Relaxed structures: amorphous SiO2/HfO2 with an oxide layer of 50% Ba and 50% Lu

Each slab has the added oxide between SiO2 below and HfO2 above. Learned potentials melted, quenched and relaxed it. DFT then relaxed only its middle, for up to 12 steps.

A slab (Ba4Hf24Lu4O106Si24), relaxed in r2SCAN:
162
Lattice="10.5 0 0 0 10.5 0 0 0 29" pbc="T T F"
O 8.519 3.264 5.226
O 7.074 5.351 5.155
O 4.987 6.878 5.314
O 9.658 9.838 5.346
O 0.181 1.954 5.494
O 0.359 4.674 5.506
O 10.15 7.222 5.517
O 5.812 2.971 5.593
O 3.707 4.437 5.629
O 2.232 6.563 5.584
O 7.643 7.976 5.595
Si 7.146 3.866 5.823
Si 6.57 6.749 5.805
Si 9.993 3.36 5.917
Si 3.713 6.039 5.977
Si 9.18 8.419 6.022
Si 0.029 0.477 6.146
Si 0.732 6.16 6.086
O 3.584 1.677 6.238
Si 4.358 3.107 6.327
O 1.559 10.446 6.354
Si 2.772 0.63 7.196
O 7.267 3.893 7.448
O 6.54 6.491 7.393
O 9.819 3.483 7.528
O 9.779 0.637 7.59
O 3.912 6.239 7.581
O 9.44 8.628 7.641
O 0.684 6.24 7.716
O 3.672 9.899 7.798
O 4.418 3.445 7.897
O 2.139 1.494 8.424
Si 8.556 4.02 8.403
Si 5.299 6.483 8.405
O 8.817 5.601 8.726
Si 9.726 9.904 8.666
Si 10.404 5.893 9.111
O 4.99 7.954 9.12
Si 4.429 9.48 9.166
Si 4.683 3.857 9.444
O 5.769 10.399 9.397
O 5.433 5.32 9.5
O 0.628 9.942 9.493
O 8.466 9.984 9.65
O 8.391 3.063 9.68
Si 1.915 0.466 9.777
O 0.494 4.592 9.784
O 5.777 2.879 10.176
O 3.216 9.995 10.173
O 10.395 7.028 10.31
O 3.442 3.775 10.417
Si 7.052 10.295 10.37
Si 7.254 2.704 10.746
O 1.54 1.317 11.066
O 7.376 1.161 11.186
Lu 1.486 3.493 11.153
O 6.726 9.164 11.446
Si 10.071 6.95 11.909
O 7.497 3.63 12.062
O 8.971 8.16 12.144
O 10.156 2.962 12.392
O 9.341 5.535 12.406
O 4.245 8.064 12.385
Si 8.945 3.971 12.735
Si 7.528 8.606 12.724
Ba 0.13 10.341 12.815
Ba 4.452 3.271 13.042
O 0.678 7.393 12.954
O 4.918 0.269 13.133
O 2.021 4.293 13.069
O 6.781 7.22 13.181
Si 4.125 9.42 13.328
Si 5.188 7.225 13.511
O 2.586 9.699 13.83
O 4.62 5.832 13.944
O 7.724 9.6 13.958
O 8.879 3.728 14.349
Lu 0.771 3.461 14.422
O 1.997 1.719 14.462
O 4.925 8.525 14.576
O 6.073 2.434 14.767
Ba 2.356 6.811 14.771
Si 2.394 0.31 15.138
Lu 6.088 0.277 15.064
Ba 9.023 6.796 15.275
O 0.663 5.141 15.684
O 3.866 0.262 15.849
Hf 7.535 3.141 15.835
O 1.072 10.204 15.848
O 7.456 5.135 16.125
O 7.742 1.119 16.258
O 6.011 9.965 17.264
O 9.003 3.491 17.52
O 9.518 8.955 17.515
O 6.016 3.547 17.653
O 2.732 3.725 17.698
O 2.726 6.283 17.706
O 2.532 8.946 17.694
Lu 0.875 5.026 17.821
O 9.418 6.23 17.82
Hf 8.004 10.336 17.849
O 2.43 1.016 17.874
O 9.709 0.98 17.909
O 5.944 6.257 17.946
Hf 4.085 10.236 17.922
Hf 0.799 10.201 17.969
Hf 7.728 5.05 18.149
Hf 4.283 4.943 18.215
O 7.68 8.776 19.244
Hf 2.459 2.422 19.282
Hf 9.502 2.426 19.272
O 0.689 3.498 19.312
Hf 2.51 7.6 19.26
Hf 9.526 7.652 19.255
O 4.38 8.762 19.342
Hf 6.044 2.483 19.405
Hf 6.033 7.634 19.391
O 4.441 1.027 19.538
O 7.629 1.026 19.527
O 0.736 8.789 19.454
O 4.318 3.587 19.697
O 7.728 3.613 19.7
O 0.817 6.308 19.702
O 0.816 1.013 19.815
O 4.206 6.249 19.82
O 7.779 6.324 19.82
O 2.521 2.169 21.426
O 6.026 2.166 21.426
O 9.523 2.169 21.429
O 2.52 7.42 21.428
O 6.025 7.417 21.423
O 9.526 7.417 21.423
O 2.524 4.891 21.622
O 6.024 4.889 21.616
O 9.525 4.889 21.625
O 2.523 10.142 21.625
O 6.025 10.138 21.619
O 9.523 10.14 21.62
Hf 0.772 0.756 21.912
Hf 4.274 0.754 21.908
Hf 7.774 0.756 21.91
Hf 0.774 6.006 21.911
Hf 4.274 6.005 21.907
Hf 7.774 6.004 21.906
Hf 2.524 3.418 23.012
Hf 6.024 3.418 23.009
Hf 9.523 3.418 23.015
Hf 2.523 8.668 23.013
Hf 6.024 8.667 23.009
Hf 9.523 8.667 23.009
O 0.773 2.123 23.386
O 4.273 2.122 23.38
O 7.774 2.123 23.385
O 0.774 4.566 23.439
O 4.275 4.564 23.434
O 7.77 4.566 23.436
O 0.771 7.373 23.386
O 4.276 7.371 23.381
O 7.775 7.373 23.379
O 0.771 9.816 23.437
O 4.274 9.813 23.435
O 7.772 9.815 23.436

A slab (Ba4Hf24Lu4O106Si24), relaxed in r2SCAN:
162
Lattice="10.5 0 0 0 10.5 0 0 0 29" pbc="T T F"
O 1.726 0.815 5.084
O 8.563 4.352 5.137
O 8.873 7.211 5.217
O 9.904 9.843 5.205
O 4.494 1.259 5.282
O 7.326 1.817 5.408
O 9.898 2.016 5.442
O 2.766 3.223 5.465
Si 0.227 0.651 5.746
O 5.592 3.574 5.689
O 6.58 5.995 5.746
Si 2.967 1.622 5.776
Si 8.563 2.838 5.823
Si 8.208 5.837 5.793
Si 5.797 2.002 5.95
O 1.761 5.754 5.969
Si 9.53 8.482 6.032
Si 2.728 4.519 6.418
Si 5.654 4.928 6.554
O 0.451 7.987 6.586
O 4.114 5.325 6.68
Si 1.43 6.865 7.121
O 8.553 8.902 7.246
O 0.432 0.506 7.361
O 2.876 1.287 7.37
O 8.455 3.114 7.437
O 8.64 5.703 7.364
O 5.712 1.647 7.521
O 2.188 3.916 7.834
O 2.737 7.598 7.751
O 6.353 4.644 8.001
Si 7.969 4.474 8.211
O 4.352 9.665 8.17
Si 1.719 0.686 8.345
O 0.811 6.047 8.373
Si 5.363 0.4 8.577
Si 8.082 9.222 8.743
O 6.681 10.021 8.664
Si 3.191 8.725 8.823
O 1.946 9.719 8.95
Si 1.38 4.675 9.055
O 9.263 10.135 9.506
O 1.043 1.386 9.606
O 0.048 3.925 9.575
O 7.822 7.957 9.725
O 8.055 4.629 9.768
O 4.889 1.036 9.989
Ba 4.858 5.917 10.083
O 2.471 4.822 10.22
O 3.375 7.993 10.233
Si 10.331 0.517 10.405
O 9.567 1.84 10.977
O 10.08 7.339 11.01
Si 10.318 3.27 11.062
Si 8.55 7.671 11.196
Si 7.927 4.796 11.374
O 0.598 10.171 11.539
Si 4.921 0.684 11.617
Lu 1.447 7.968 11.611
O 1.267 3.238 11.737
O 6.542 4.061 11.714
O 7.677 6.358 11.713
O 6.337 10.418 11.85
O 9.292 4.197 11.956
O 4.07 4.424 12.003
Si 2.349 4.483 12.077
O 3.615 10.423 12.123
O 1.969 6.053 12.304
O 8.29 8.831 12.292
O 5.063 2.047 12.506
Si 5.314 3.634 12.739
Si 7.446 10.04 12.983
Lu 1.88 0.13 13.327
O 8.442 0.815 13.293
O 2.357 3.975 13.697
O 1.495 8.579 13.711
O 5.645 3.967 14.241
O 6.712 9.599 14.345
Si 9.409 1.217 14.584
O 10.373 2.554 14.552
Ba 3.223 6.403 14.577
O 0.02 0.023 14.711
O 2.757 1.331 14.943
Hf 1.778 2.951 15.254
Ba 5.737 1.659 15.448
Hf 0.252 8.716 15.644
O 8.406 1.335 15.806
O 8.987 7.813 15.877
Lu 6.676 8.396 16.094
O 2.612 4.545 16.17
O 4.717 7.652 16.187
O 1.81 7.787 16.328
Ba 8.548 4.555 16.593
O 10.185 9.474 17.483
O 4.849 10.081 17.492
O 1.952 2.478 17.635
O 7.079 2.637 17.612
O 7.218 6.662 17.562
Hf 3.459 8.203 17.632
O 4.488 2.703 17.671
O 7.47 9.569 17.717
O 2.276 9.919 17.757
Lu 8.632 1.123 17.947
Hf 3.17 4.303 18.018
O 10.08 6.179 18.021
O 9.794 3.022 18.061
Hf 3.488 1 18.192
O 2.805 6.293 18.175
Hf 8.9 7.883 18.156
O 4.902 4.745 19.032
O 5.001 7.982 19.087
Hf 6.046 2.87 19.224
Hf 0.697 2.565 19.282
Hf 6.214 6.29 19.3
Hf 1.08 6.475 19.287
Hf 0.87 9.753 19.261
Hf 6.082 9.814 19.253
O 10.162 0.85 19.456
O 4.88 1.025 19.617
O 1.796 4.433 19.611
O 7.37 1.012 19.724
O 10.237 8.089 19.655
O 2.245 8.163 19.714
O 2.183 1.03 19.781
O 7.333 4.553 19.76
O 7.509 8.003 19.784
O 0.994 2.786 21.4
O 6.243 2.786 21.406
O 0.992 6.287 21.402
O 6.241 6.288 21.407
O 0.991 9.785 21.401
O 6.24 9.787 21.407
O 3.522 2.787 21.6
O 8.771 2.787 21.604
O 3.52 6.286 21.601
O 8.769 6.289 21.605
O 3.519 9.787 21.601
O 8.768 9.787 21.604
Hf 2.408 1.037 21.884
Hf 7.657 1.038 21.892
Hf 2.409 4.535 21.885
Hf 7.659 4.537 21.89
Hf 2.407 8.036 21.885
Hf 7.655 8.038 21.894
Hf 4.994 2.785 22.991
Hf 10.246 2.786 22.988
Hf 4.992 6.285 22.991
Hf 10.245 6.287 22.988
Hf 4.991 9.786 22.991
Hf 10.244 9.786 22.988
O 1.039 1.037 23.356
O 3.847 1.037 23.414
O 6.288 1.036 23.364
O 9.099 1.038 23.417
O 1.04 4.534 23.356
O 3.848 4.536 23.415
O 6.289 4.536 23.361
O 9.101 4.539 23.416
O 1.04 8.037 23.359
O 3.847 8.036 23.413
O 6.287 8.036 23.366
O 9.1 8.039 23.417

A slab (Ba4Hf24Lu4O106Si24), relaxed in r2SCAN:
162
Lattice="10.5 0 0 0 10.5 0 0 0 29" pbc="T T F"
O 9.453 1.031 5.163
O 2.692 1.472 5.176
O 0.976 9.902 5.155
O 3.424 9.337 5.348
O 3.265 4.152 5.398
O 4.354 6.725 5.421
O 9.105 8.671 5.362
O 8.498 3.562 5.545
Si 9.963 10.041 5.675
O 0.69 3.065 5.793
O 5.934 4.643 5.833
Si 2.359 10.477 5.77
Si 2.338 2.895 5.926
O 8.193 6.123 5.888
Si 9.647 2.476 5.958
Si 4.397 5.188 6.036
Si 4.208 8.184 6.168
Si 7.524 4.675 6.273
O 5.645 8.907 6.447
Si 8.807 7.499 6.495
O 9.979 10.101 7.297
O 2.252 0.192 7.402
O 10.143 7.243 7.358
O 9.347 2.107 7.521
O 2.799 2.696 7.482
O 3.351 7.867 7.521
O 7.481 0.161 7.649
O 3.961 5.355 7.604
O 7.769 8.031 7.602
Si 6.704 9.219 7.632
O 7.533 4.379 7.859
Si 9.003 0.622 8.078
Si 2.952 1.328 8.347
Si 3.072 6.487 8.357
O 1.5 6.109 8.49
O 4.458 0.77 8.611
Si 0.34 7.165 8.843
O 5.906 9.165 9.072
Si 7.158 4.237 9.424
O 1.093 8.497 9.481
O 1.976 1.49 9.594
O 9.14 0.368 9.657
O 6.408 2.812 9.739
Si 4.862 10.191 9.747
O 5.998 5.291 9.807
O 3.765 6.691 9.806
O 9.93 6.507 10.009
O 8.574 4.334 10.248
O 3.567 9.408 10.345
Si 4.644 5.616 10.677
Si 2.037 8.923 10.762
O 0.842 4.417 10.927
O 3.559 4.394 10.9
Si 9.861 5.13 10.907
O 5.514 0.567 10.958
Si 1.415 1.381 11.075
Si 9.069 0.858 11.194
Si 6.262 2.036 11.159
O 10.381 1.809 11.374
O 7.8 1.742 11.526
O 1.46 10.315 11.509
Si 2.23 4.075 11.801
O 2.259 2.395 11.981
O 1.973 7.928 11.989
O 5.179 6.183 12.062
O 9.069 10.216 12.328
O 9.464 5.402 12.44
O 5.68 2.777 12.46
Ba 4.768 8.607 13.13
O 2.207 4.563 13.298
Lu 0.665 8.642 13.642
Lu 5.966 5.15 13.823
Si 8.493 0.046 13.943
O 6.951 10.053 13.979
Si 9.487 5.615 14.073
Lu 6.019 1.627 14.28
Ba 0.587 2.24 14.309
O 8.345 1.639 14.374
O 10.427 6.882 14.375
O 7.91 5.654 14.501
O 4.255 0.497 14.704
O 9.777 9.901 14.656
O 5.002 6.667 14.762
O 2.447 8.648 14.784
O 9.995 4.349 14.96
O 6.129 3.513 15.265
Ba 2.622 5.955 15.349
Hf 3.023 10.119 15.968
O 1.424 0.722 16.099
Lu 8.139 3.796 16.096
Ba 5.994 7.517 17.034
O 4.407 9.786 17.421
O 9.583 2.846 17.478
O 7.265 5.186 17.545
O 4.391 5.445 17.536
O 7.023 2.326 17.715
O 1.914 9.229 17.747
O 4.466 2.279 17.763
O 1.754 5.878 17.819
O 9.773 5.92 17.813
O 9.9 9.273 17.819
O 7.137 9.716 17.76
Hf 0.622 0.505 18.016
O 1.601 2.463 18.004
Hf 5.612 3.983 18.126
Hf 5.787 0.654 18.237
Hf 0.453 4.195 18.3
Hf 0.446 7.581 18.304
O 4.286 7.595 19.209
O 9.546 0.757 19.293
Hf 8.403 2.426 19.29
Hf 3.257 5.856 19.264
Hf 8.307 5.869 19.32
Hf 3.277 9.281 19.329
Hf 8.39 9.365 19.276
Hf 3.123 2.34 19.351
O 7.132 7.549 19.63
O 1.79 0.521 19.689
O 4.344 0.552 19.666
O 4.302 4.056 19.661
O 9.559 4.12 19.711
O 9.585 7.596 19.703
O 7.064 0.684 19.829
O 6.977 4.088 19.778
O 1.805 4.17 19.82
O 1.809 7.616 19.804
O 2.95 2.356 21.444
O 8.201 2.355 21.445
O 2.95 5.849 21.442
O 8.199 5.851 21.447
O 2.948 9.354 21.439
O 8.197 9.353 21.444
O 0.422 2.358 21.64
O 5.672 2.35 21.633
O 5.671 5.847 21.638
O 0.42 5.853 21.638
O 5.67 9.349 21.636
O 0.42 9.354 21.64
Hf 1.536 0.605 21.926
Hf 6.787 0.601 21.926
Hf 1.539 4.106 21.928
Hf 6.789 4.1 21.927
Hf 1.534 7.603 21.923
Hf 6.785 7.599 21.927
Hf 4.204 2.349 23.027
Hf 9.453 2.355 23.031
Hf 4.201 5.847 23.027
Hf 9.452 5.852 23.031
Hf 4.199 9.348 23.025
Hf 9.449 9.352 23.03
O 2.906 0.601 23.399
O 5.348 0.599 23.449
O 8.155 0.603 23.402
O 2.909 4.104 23.403
O 8.158 4.103 23.403
O 2.904 7.604 23.395
O 8.154 7.606 23.402
O 0.097 0.605 23.451
O 0.101 4.106 23.456
O 5.351 4.096 23.452
O 0.097 7.602 23.452
O 5.346 7.597 23.451

A slab (Ba4Hf24Lu4O106Si24), relaxed in r2SCAN:
162
Lattice="10.5 0 0 0 10.5 0 0 0 29" pbc="T T F"
O 9.097 1.572 5.008
O 8.231 4.339 5.096
O 7.171 6.848 5.098
O 8.261 9.441 5.154
O 0.413 10.182 5.397
Si 9.341 0.075 5.659
O 3.192 10.084 5.749
Si 8.939 3.014 5.8
O 5.529 4.785 5.768
Si 7.1 5.345 5.778
Si 7.196 8.347 5.786
O 5.653 8.899 5.804
O 5.599 0.946 5.982
O 2.897 3.779 6.221
O 10.487 3.394 6.311
Si 4.717 10.113 6.369
Si 1.708 10.411 6.381
O 1.726 1.472 6.819
O 7.702 2.66 6.824
Si 4.393 4.19 6.827
Si 1.526 3.075 6.885
Si 6.295 1.896 7.12
O 9.164 0.213 7.277
O 7.541 5.536 7.338
O 7.702 8.119 7.315
O 5.116 2.912 7.523
O 1.435 9.415 7.637
O 4.487 10.1 7.978
O 4.138 5.215 8.06
O 6.744 0.899 8.312
Si 7.386 6.855 8.282
O 1.603 3.578 8.418
Si 8.28 0.438 8.597
O 5.848 6.997 8.781
Si 4.469 6.322 9.168
O 3.594 7.717 9.223
Si 1.427 9.829 9.246
O 0.654 0.722 9.31
Si 4.148 9.274 9.328
O 8.817 1.712 9.467
O 10.028 5.071 9.553
O 8.474 9.628 9.555
Si 0.815 4.201 9.686
O 8.109 7.078 9.737
O 2.891 10.11 9.888
Si 10.15 1.445 10.342
O 0.79 8.797 10.308
O 5.4 9.482 10.305
O 2.031 4.933 10.517
O 4.728 5.558 10.534
Si 8.371 8.425 10.626
O 0.351 2.891 10.667
O 9.907 0.614 11.662
Ba 8.755 4.799 11.719
O 9.499 7.845 11.676
O 4.98 3.243 11.805
O 7.383 9.032 11.827
Si 5.868 9.753 11.823
Si 0.574 8.31 11.857
Si 4.924 4.892 11.988
Si 2.01 5.519 12.032
O 6.292 0.842 12.121
O 1.616 7.096 12.108
O 3.478 5.256 12.705
O 6.262 5.391 12.685
Si 5.323 2.024 12.836
Ba 1.652 2.186 12.882
O 0.902 4.728 12.879
O 4.928 9.102 12.903
O 0.572 9.187 13.213
O 4.001 1.238 13.274
Lu 8.662 10.461 13.383
O 9.32 1.863 13.821
O 6.042 2.699 14.139
O 9.119 4.395 14.478
Lu 3.894 9.942 14.525
O 6.948 0.23 14.901
O 1.845 0.485 14.867
Si 9.264 2.896 15.025
Ba 6.8 5.401 15.183
O 9.28 9.499 15.22
Ba 0.98 5.472 15.304
O 2.973 3.285 15.415
Hf 0.747 9.432 15.462
O 2.461 8.342 15.553
O 4.221 5.902 15.79
Hf 6.216 1.749 15.915
O 5.149 8.97 15.92
O 0.095 2.665 15.982
O 8.127 2.637 16.223
O 8.455 7.132 16.344
O 4.167 1.021 16.369
Lu 7.358 9.105 16.43
Hf 2.173 1.747 16.474
Hf 3.735 4.381 16.906
Hf 4.033 7.604 16.85
O 0.791 0.105 17.145
O 5.638 3.628 17.083
O 9.834 5.046 17.337
O 1.772 3.603 17.525
O 0.292 7.502 17.533
O 6.468 0.54 17.611
Si 9.374 6.611 17.573
O 5.928 7.362 17.637
Hf 9.557 3.118 17.907
O 2.787 6.115 18.001
O 3.221 8.74 18.431
Lu 4.409 0.129 18.49
O 2.579 1.217 18.526
O 8.041 9.171 18.561
O 9.262 1.133 18.715
O 7.935 3.593 18.763
O 3.935 3.971 18.989
O 8.611 6.621 18.988
Hf 0.741 0.541 19.084
Hf 1.633 7.538 19.082
Hf 6.044 3.87 19.17
Hf 7.463 0.4 19.335
Hf 6.907 7.537 19.331
Hf 2.007 4.191 19.39
O 0.536 2.639 19.639
O 5.814 1.948 19.784
O 0.874 5.789 19.824
O 0.628 9.207 19.808
O 5.846 9.418 19.823
O 5.91 5.766 19.859
O 1.849 0.513 21.456
O 7.101 0.52 21.463
O 1.851 4.016 21.458
O 7.101 4.011 21.463
O 1.85 7.514 21.462
O 7.1 7.515 21.462
O 4.573 0.516 21.652
O 9.822 0.514 21.652
O 4.573 4.014 21.656
O 9.823 4.016 21.654
O 4.574 7.514 21.657
O 9.822 7.515 21.656
Hf 0.437 2.265 21.938
Hf 5.69 2.265 21.948
Hf 0.438 5.766 21.944
Hf 5.687 5.764 21.946
Hf 0.438 9.265 21.942
Hf 5.688 9.266 21.944
Hf 3.101 0.513 23.042
Hf 8.353 0.514 23.047
Hf 3.101 4.013 23.044
Hf 8.353 4.014 23.047
Hf 3.102 7.513 23.046
Hf 8.352 7.514 23.046
O 1.807 2.265 23.412
O 7.058 2.268 23.426
O 1.807 5.765 23.419
O 7.058 5.766 23.419
O 1.807 9.269 23.417
O 7.058 9.268 23.417
O 4.248 2.262 23.471
O 9.501 2.263 23.467
O 4.249 5.763 23.47
O 9.499 5.764 23.47
O 4.248 9.264 23.468
O 9.499 9.265 23.47

A slab (Ba4Hf24Lu4O106Si24), relaxed in r2SCAN:
162
Lattice="10.5 0 0 0 10.5 0 0 0 30" pbc="T T F"
O 8.393 4.509 5.405
O 8.244 7.063 5.395
O 7.973 9.884 5.48
O 0.347 5.81 5.616
O 7.394 2.097 5.747
O 5.726 4.216 5.88
O 3.001 4.612 5.909
Si 9.213 5.822 5.931
O 9.852 1.128 6.083
Si 7.237 3.66 6.184
Si 8.273 8.459 6.236
Si 8.248 0.815 6.256
O 0.649 3.451 6.327
Si 1.443 4.853 6.42
O 4.195 2.248 6.516
Si 4.308 3.884 6.603
O 9.821 8.393 6.673
Si 0.405 1.994 6.963
O 1.873 1.411 7.214
O 1.326 9.439 7.483
Si 3.43 1.327 7.604
O 9.158 5.789 7.558
O 7.431 8.527 7.652
O 3.8 10.243 7.708
O 7.784 0.582 7.809
O 7.485 3.846 7.797
O 1.698 5.361 7.95
Si 0.031 8.687 8.076
O 4.382 4.26 8.207
O 3.086 7.684 8.271
Si 2.68 9.255 8.331
O 10.147 2.132 8.359
Si 8.338 4.94 8.654
Si 7.905 9.722 8.69
Si 1.965 6.646 8.889
O 0.535 7.417 8.946
O 9.495 9.501 9.02
O 3.798 1.893 9.076
Si 4.281 3.334 9.519
O 9.452 4.3 9.641
O 7.237 5.665 9.62
Si 9.707 2.707 9.78
O 2.361 9.53 9.924
O 8.328 1.986 10.134
O 5.76 3.409 10.13
O 7.331 10.077 10.191
O 2.459 6.286 10.367
O 3.221 3.845 10.607
Si 6.324 4.83 10.691
O 0.246 2.48 10.991
Si 7.922 0.797 11.15
O 5.019 5.697 11.173
Si 3.378 5.322 11.289
Si 2.27 9.505 11.56
O 7.334 4.281 11.832
O 9.346 0.436 11.939
O 1.632 0.49 11.946
O 6.846 1.504 12.143
Si 0.233 1.328 12.16
O 3.762 9.325 12.163
O 1.224 8.509 12.304
O 2.959 5.285 12.796
Si 6.848 3.016 12.852
O 6.253 8.698 13.138
Ba 9.402 5.358 13.239
O 5.405 3.47 13.345
O 0.341 1.982 13.609
O 8.855 8.058 13.627
Si 4.665 8.991 13.551
Ba 3.412 1.875 13.722
O 8.016 3.074 13.927
Lu 4.63 5.543 14.079
O 6.88 6.262 14.112
Si 7.265 7.851 14.123
Hf 0.274 8.537 14.055
O 4.173 7.646 14.32
O 4.516 10.266 14.497
O 0.66 6.885 14.823
Lu 9.524 2.517 15.271
O 1.021 9.821 15.426
O 3.85 4.353 15.589
O 9.76 4.51 15.625
O 7.242 8.429 15.634
O 2.689 1.291 16.241
Si 1.379 0.423 16.584
O 8.008 1.95 16.714
Ba 6.799 4.388 16.747
Lu 0.54 5.809 16.71
O 0.136 1.424 16.819
Ba 4.197 8.947 16.864
Lu 3.101 3.216 17.169
Hf 7.78 8.194 17.543
O 9.379 9.569 17.661
O 6.555 6.664 17.834
O 9.548 6.897 17.818
O 1.875 7.332 17.838
O 1.295 4.159 17.874
Hf 8.962 1.032 18.078
O 1.604 10.18 18.065
O 4.833 3.717 18.247
O 6.483 9.579 18.215
Hf 0.338 8.496 18.673
O 4.347 7.295 18.959
O 9.591 2.62 19.199
O 4.14 0.075 19.307
O 2.726 2.345 19.295
O 7.814 4.649 19.393
O 7.687 1.046 19.633
Hf 2.634 6.849 19.732
O 7.999 7.828 19.656
Hf 0.946 3.382 19.778
Hf 6.067 6.907 19.836
O 0.523 6.883 19.936
Hf 2.296 0.166 20.03
Hf 9.065 6.179 20.046
Hf 5.965 10.392 19.959
Hf 4.211 3.564 20.109
O 2.474 4.854 20.302
O 0.019 9.554 20.323
Hf 7.814 2.936 20.392
O 2.378 8.72 20.361
O 5.64 2.037 20.569
O 5.222 5.241 20.623
O 10.247 4.679 20.825
O 0.997 1.581 20.861
O 5.775 8.635 20.954
O 7.383 6.104 21.616
O 9.612 7.052 21.935
O 8.951 2.824 22.019
O 3.971 3.452 22.206
O 6.602 0.071 22.315
O 9.309 0.175 22.343
O 6.5 3.518 22.325
O 4.039 6.922 22.33
Hf 10.396 8.982 22.28
O 3.989 0.073 22.366
O 1.217 3.545 22.549
Hf 0.548 5.541 22.532
Hf 5.479 1.799 22.701
Hf 5.585 5.332 22.732
Hf 0.147 1.743 22.808
O 1.289 10.386 22.873
Hf 5.386 9.012 23.044
O 1.311 7.49 23.079
Hf 8.16 6.754 23.403
O 6.184 7.28 23.533
Hf 8.071 3.446 23.727
O 9.464 5.178 23.739
O 8.899 8.653 23.842
Hf 7.939 0.132 23.88
Hf 2.765 3.548 23.851
Hf 2.864 0.268 24.012
Hf 3.005 6.895 23.988
O 4.112 1.869 24.242
O 6.833 1.885 24.21
O 7.034 5.12 24.229
O 4.19 5.16 24.251
O 1.736 5.303 24.293
O 9.308 1.802 24.361
O 1.634 1.878 24.414
O 3.566 8.849 24.437
O 6.323 9.689 24.619

A slab (Ba4Hf24Lu4O106Si24), relaxed in r2SCAN:
162
Lattice="10.5 0 0 0 10.5 0 0 0 29" pbc="T T F"
O 4.413 2.258 5.188
O 3.94 5.146 5.238
O 2.058 3.404 5.377
O 4.41 7.723 5.492
O 2.868 0.084 5.649
O 1.858 6.798 5.647
O 5.436 10.142 5.579
Si 3.628 3.621 5.722
O 9.622 7.086 5.696
Si 4.308 0.776 5.937
O 0.536 1.276 5.886
O 7.02 7.79 5.854
Si 3.434 6.524 5.974
Si 5.616 8.594 6.143
O 0.703 9.109 6.066
O 10.113 3.799 6.218
Si 0.883 2.815 6.306
O 7.891 5.193 6.327
Si 0.564 7.515 6.324
Si 8.194 6.815 6.448
Si 1.424 10.497 6.385
O 8.135 2.381 7.039
Si 8.693 3.921 6.991
O 3.928 3.719 7.311
O 4.317 1.161 7.528
O 3.536 6.479 7.584
O 1.507 2.741 7.822
O 5.439 8.671 7.76
O 0.491 7.145 7.92
O 1.609 0.13 8.007
O 8.406 7.182 8.028
O 6.822 0.281 8.056
Si 7.302 1.797 8.323
Si 4.563 2.6 8.265
O 6.127 2.892 8.363
O 8.848 4.271 8.552
Si 1.221 1.483 8.809
Si 6.03 9.64 8.91
Si 9.74 7.282 8.967
Si 3.47 6.583 9.238
O 10.207 1.393 9.345
O 9.787 8.731 9.601
O 4.169 2.761 9.819
O 2.411 5.454 9.802
O 4.974 6.452 9.797
O 7.861 1.72 9.859
O 2.783 7.993 9.878
Si 9.264 4.631 10.061
O 9.721 6.209 10.101
O 6.963 8.896 10.07
O 5.101 10.317 10.084
O 2.066 1.432 10.189
O 0.224 3.96 10.305
Si 9.254 1.359 10.678
Lu 6.793 6.666 10.825
Si 3.158 2.296 10.975
Si 1.5 4.771 10.968
O 7.936 4.759 10.965
Si 9.739 8.807 11.211
Si 6.09 9.78 11.329
Si 2.362 8.365 11.407
O 9.477 10.383 11.412
O 2.477 3.614 11.639
O 0.745 8.379 11.739
O 8.672 7.839 11.94
O 9.295 2.287 11.962
O 5.49 8.443 12.039
O 2.853 9.769 12.024
O 3.894 1.582 12.236
O 0.942 5.621 12.174
O 6.773 0.307 12.27
O 3.128 7.234 12.342
Ba 6.786 2.932 12.603
O 5.692 6.02 12.566
Si 4.675 7.279 12.839
Si 3.156 0.392 13.191
Lu 9.788 6.376 13.315
O 1.835 1.087 13.787
Ba 9.882 0.551 13.964
O 8.238 5.209 14.197
O 4.117 10.317 14.331
Ba 2.363 3.651 14.416
O 4.649 7.396 14.425
O 5.185 3.955 14.66
O 10.002 8.161 14.73
O 0.454 5.307 14.757
Lu 6.347 5.896 14.801
Ba 2.036 7.319 15.364
O 9.102 2.496 15.496
O 6.965 7.993 15.502
Lu 5.179 9.233 15.836
Hf 9.671 4.425 16.018
Hf 8.723 8.212 16.241
O 6.258 1.897 16.553
Hf 5.114 3.635 16.606
O 3.608 5.051 16.682
O 8.934 6.209 16.71
O 3.891 8.04 16.849
O 6.334 5.183 16.931
O 8.7 10.191 16.872
O 0.84 4.043 17.032
Hf 8.147 1.802 17.143
O 8.655 3.766 17.784
O 5.518 10.048 17.861
O 4.035 2.573 17.955
O 1.813 6.722 17.968
Hf 3.957 6.465 18.101
Hf 7.571 6.056 18.312
O 8.437 7.986 18.324
O 5.877 7.132 18.689
Hf 5.243 1.347 18.839
O 9.264 1.266 18.804
Hf 1.478 4.575 18.847
O 6.985 2.259 19.053
Hf 8.918 9.803 19.071
O 3.321 5.2 19.624
O 3.49 7.991 19.588
Hf 5.284 8.927 19.597
O 0.241 9.256 19.649
Hf 1.487 7.683 19.706
Hf 8.797 3.13 19.793
O 0.227 3.361 19.761
O 4.076 0.089 19.913
O 7.559 4.952 19.895
O 0.372 5.939 19.872
O 7.115 10.034 19.941
O 1.954 1.575 21.52
O 5.456 1.572 21.517
O 8.956 1.572 21.518
O 1.955 6.825 21.527
O 5.454 6.823 21.522
O 8.96 6.822 21.525
O 1.957 4.299 21.72
O 5.456 4.298 21.718
O 8.959 4.297 21.718
O 1.957 9.547 21.717
O 5.458 9.547 21.715
O 8.961 9.546 21.717
Hf 0.209 0.162 22.004
Hf 3.708 0.162 22.003
Hf 7.21 0.16 22.002
Hf 0.207 5.413 22.011
Hf 3.707 5.413 22.01
Hf 7.208 5.411 22.009
Hf 1.956 2.825 23.106
Hf 5.457 2.823 23.103
Hf 8.957 2.823 23.104
Hf 1.957 8.078 23.11
Hf 5.458 8.076 23.106
Hf 8.96 8.075 23.108
O 0.204 1.53 23.476
O 3.709 1.531 23.473
O 7.207 1.531 23.471
O 0.207 3.97 23.534
O 3.706 3.971 23.533
O 7.207 3.971 23.531
O 0.205 6.78 23.486
O 3.713 6.782 23.482
O 7.205 6.783 23.477
O 0.21 9.222 23.533
O 3.707 9.224 23.53
O 7.209 9.224 23.529
